Relaxed point defects in ScZr12In3 (P4/mmm)

Each is one defect in a periodic cell, named by the atoms that it adds and removes. Nearby atoms may have rearranged, and its site needn't be the most stable one. Unless it was free, the lattice is the bulk crystal's, which may come from another functional.

One Sc vacancy (In15Sc4Zr60), relaxed in r2SCAN:
79
Lattice="-4.4832 -8.9664 0 -8.9664 4.4832 0 -13.4496 -13.4496 -18.0121" pbc="T T T"
Zr -20.15 -17.949 -15.723
Zr -15.691 -17.933 -15.734
Zr -22.43 -15.716 -15.724
Zr -17.917 -15.668 -15.725
Zr -20.198 -13.434 -15.722
Zr -15.712 -13.439 -15.741
Zr -22.425 -11.228 -15.743
Zr -17.931 -11.208 -15.735
Zr -13.438 -11.189 -15.745
Zr -20.152 -8.978 -15.742
Zr -15.686 -15.682 -13.458
In -22.424 -13.449 -13.483
In -17.931 -13.443 -13.481
In -13.449 -13.449 -13.496
Zr -20.184 -11.204 -13.458
Zr -15.682 -11.213 -13.457
Zr -11.212 -11.218 -13.459
In -17.935 -8.974 -13.482
In -13.442 -8.97 -13.482
Zr -20.174 -15.693 -13.442
Zr -13.45 -15.684 -11.231
Zr -20.178 -13.446 -11.243
Zr -15.683 -13.448 -11.232
Zr -11.215 -13.448 -11.23
Zr -17.934 -11.207 -11.239
Zr -13.447 -11.215 -11.229
Zr -15.691 -8.972 -11.242
Zr -11.208 -8.969 -11.24
Zr -17.939 -6.727 -11.241
Zr -13.444 -6.725 -11.243
In -13.449 -13.45 -9
Zr -15.692 -11.21 -9.006
Zr -11.21 -11.208 -8.997
In -17.933 -8.966 -9.006
In -13.45 -8.966 -9.006
In -8.967 -8.967 -9.006
Zr -15.69 -6.724 -9.015
Zr -11.207 -6.723 -9.007
Zr -6.725 -6.725 -9.006
In -13.45 -4.483 -9.012
Zr -13.455 -11.208 -6.769
Zr -8.96 -11.206 -6.771
Zr -15.691 -8.964 -6.772
Zr -11.208 -8.961 -6.77
Zr -13.453 -6.717 -6.783
Zr -8.965 -6.726 -6.773
Zr -15.684 -4.485 -6.782
Zr -11.216 -4.485 -6.78
Zr -6.721 -4.487 -6.769
Zr -13.449 -2.249 -6.781
Zr -15.687 -6.715 -4.553
Zr -11.218 -6.72 -4.555
Zr -6.715 -6.729 -4.555
Zr -11.213 -2.251 -4.554
Zr -6.725 -2.24 -4.57
In -13.457 -8.963 -4.53
In -8.964 -8.959 -4.53
In -13.45 -4.483 -4.517
In -8.968 -4.49 -4.531
In -4.476 -4.484 -4.53
Zr -6.747 -8.955 -2.27
Zr -13.461 -6.744 -2.267
Zr -8.968 -6.724 -2.277
Zr -4.474 -6.705 -2.269
Zr -11.187 -4.494 -2.271
Zr -6.702 -4.499 -2.29
Zr -8.983 -2.265 -2.287
Zr -4.47 -2.217 -2.288
Zr -11.208 0 -2.278
Zr -6.75 0.016 -2.289
Zr -6.667 -6.768 0
Sc -8.936 -4.513 0.001
Sc -4.454 -4.453 -0.001
Zr -11.25 -2.3 0
Zr -6.725 -2.242 0
Zr -2.2 -2.183 0
Sc -8.996 -0.031 0.001
Sc -4.514 0.03 -0.001
Zr -6.782 2.285 0
